Relaxed structures from a DFT study of gaseous IrMe(CO)4; name: tetracarbonyl(methyl)iridium

They can include metastable forms and fragments. An ion may have rearranged or come apart. Learned potentials proposed many of the starting structures.

The cation of IrMe(CO)4 (5 C, 3 H, 1 Ir and 4 O atoms, charge +1, doublet), relaxed in ωB97X-D3(BJ):
13
pbc="F F F"
Ir 0.023 0.126 0.47
C 0.851 0.009 -1.489
H 1.852 0.466 -1.442
H 0.956 -1.027 -1.838
H 0.252 0.554 -2.23
C -1.635 -0.763 -0.154
O -2.553 -1.27 -0.564
C 1.068 -1.523 0.81
O 1.662 -2.467 0.958
C -0.481 1.969 -0.053
O -0.765 3.003 -0.394
C -0.486 0.384 2.422
O -0.743 0.541 3.505

The anion of IrMe(CO)4 (5 C, 3 H, 1 Ir and 4 O atoms, charge -1, doublet), relaxed in ωB97X-D3(BJ):
13
pbc="F F F"
Ir -0.111 0.144 0.399
C 0.513 -0.147 -1.682
H 1.535 0.23 -1.853
H 0.503 -1.215 -1.956
H -0.157 0.382 -2.38
C -1.766 -0.705 -0.027
O -2.748 -1.239 -0.326
C 1.348 -0.958 0.946
O 2.238 -1.64 1.228
C 0.149 2.024 0.119
O 0.336 3.136 -0.135
C -0.737 0.396 2.437
O -1.102 -0.407 3.229
